Relaxed surfaces of AlAsO4 (P2/c)

Miller indices refer to the conventional cell with roughly a = 4.3 Å, b = 5.2 Å, c = 4.7 Å, beta = 90.5°. A slab's termination, or an adsorbate's site, needn't be the most stable one. Unless it was free, the lattice is the bulk crystal's, which may come from another functional.

A (010) slab (8 Al, 8 As and 32 O atoms), relaxed in r2SCAN+rVV10:
48
Lattice="4.2738 0 0 -0.3173 9.3738 0 0 0 23.2357" pbc="T T F"
O 0.479 0.474 6.081
O 3.027 2.733 6.825
O 0.816 4.65 6.789
O 3.246 7.155 6.862
As 4.025 1.422 7.158
As -0.13 5.851 7.456
Al 1.928 3.566 8.021
O 3.006 0.393 8.214
Al 2.222 8.053 8.158
O 0.936 2.039 8.306
O 2.97 5.054 8.421
O 1.019 6.711 8.415
O 2.993 2.748 9.564
O 0.941 4.314 9.567
O 2.996 7.393 9.65
O 0.824 8.953 9.561
Al 2.011 1.181 9.675
Al 1.964 5.835 9.862
As 4.113 3.503 10.693
As -0.193 8.213 10.785
O 3.285 0.31 10.978
O 0.864 2.005 10.971
O 3.141 5.021 11.038
O 0.799 6.691 11.048
O 3.174 2.675 12.131
O 0.832 4.345 12.141
O 3.109 7.36 12.208
O 0.688 9.055 12.201
As 4.166 1.153 12.394
As -0.141 5.862 12.486
Al 2.009 3.53 13.317
O 0.977 1.973 13.529
Al 1.961 8.184 13.504
O 3.149 0.412 13.618
O 3.032 5.052 13.612
O 0.98 6.618 13.615
O 2.954 2.655 14.764
O 1.002 4.312 14.758
O 3.036 7.326 14.873
Al 1.75 1.313 15.021
O 0.967 8.972 14.966
Al 2.045 5.799 15.158
As 4.102 3.515 15.723
As -0.052 7.944 16.022
O 0.727 2.211 16.317
O 3.156 4.715 16.391
O 0.945 6.632 16.354
O 3.494 8.891 17.098

A (11-1) slab (8 Al, 8 As and 32 O atoms), relaxed in r2SCAN+rVV10:
48
Lattice="6.2371 0 0 -2.8198 6.1465 0 0 0 24.3826" pbc="T T F"
O -0.467 4.454 7.01
O 2.043 4.337 7.214
O 4.021 2.527 7.336
O 0.466 2.092 7.841
Al 2.306 2.612 7.841
O 2.389 0.591 7.908
As 0.854 5.371 7.934
As -0.934 3.236 8.176
Al 0.617 0.295 8.449
O 4.969 0.275 8.629
O -2.121 4.643 8.953
O 0.369 4.405 9.308
O 2.417 2.788 9.703
O 4.913 2.607 9.917
O 0.676 0.867 10.187
Al 5.066 0.819 10.523
As 3.694 3.939 10.556
O 3.25 0.502 10.706
O 2.386 5.092 10.895
As 1.983 1.67 11.081
Al 0.564 4.76 11.108
O -1.263 4.729 11.468
O 0.714 2.949 11.688
O 3.225 2.79 11.945
O 5.234 1.113 12.438
O 1.508 0.953 12.695
O 0.665 5.32 12.915
As 0.24 2.232 13.302
Al -1.161 5.289 13.274
O 3.254 4.958 13.488
O -1.028 3.401 13.677
As 1.945 6.11 13.826
Al 3.393 3.083 13.86
O 1.547 3.036 14.196
O 3.547 1.296 14.466
O -0.194 1.115 14.68
O -0.966 5.644 15.075
O 1.523 5.406 15.429
O 3.49 3.628 15.753
Al 1.605 3.608 15.933
As 3.156 0.667 16.206
As -1.452 4.679 16.448
Al -0.083 1.29 16.542
O 1.756 1.811 16.542
O -0.167 3.311 16.474
O 4.439 1.376 17.046
O 3.597 5.713 17.168
O -0.13 5.596 17.373

A (110) slab (8 Al, 8 As and 32 O atoms), relaxed in r2SCAN+rVV10:
48
Lattice="4.6896 0 0 0.1446 6.7609 0 0 0 26.3953" pbc="T T F"
O 1.597 1.585 6.633
O 1.079 4.698 6.556
Al 1.522 6.515 7.234
As 1.069 3.123 7.277
O 4.191 2.696 7.662
O 3.107 5.985 7.713
O 0.391 0.131 8.722
O 1.983 3.48 8.721
As 3.67 6.107 9.327
Al 3.566 2.77 9.351
O 2.7 1.074 9.484
O 4.388 4.516 9.51
O 0.427 2.237 10.269
O 2.118 5.693 10.259
As 1.186 0.656 10.422
Al 1.229 3.989 10.407
O 4.468 6.612 10.985
O 2.788 3.228 11.067
O 1.9 0.835 12.019
O 0.368 4.223 12.08
Al 3.448 0.065 12.686
As 3.514 3.407 12.661
O 4.241 1.807 12.816
O 2.715 5.128 12.811
O 1.974 2.997 13.584
O 0.449 6.318 13.579
Al 1.097 1.299 13.71
As 1.175 4.717 13.735
O 4.322 3.902 14.316
O 2.645 0.529 14.376
O 1.901 4.897 15.328
O 0.221 1.513 15.41
As 3.359 0.708 15.973
Al 3.461 4.136 15.989
O 2.572 2.432 16.137
O 4.262 5.888 16.127
O 1.845 0.289 16.911
O 0.301 3.608 16.885
Al 1.124 5.355 17.044
As 1.02 2.018 17.069
O 4.154 1.233 17.674
O 2.707 4.645 17.675
O 1.583 2.139 18.682
O 0.499 5.429 18.734
As 3.62 5.001 19.118
Al 3.167 1.61 19.161
O 3.61 3.427 19.839
O 3.093 6.54 19.762
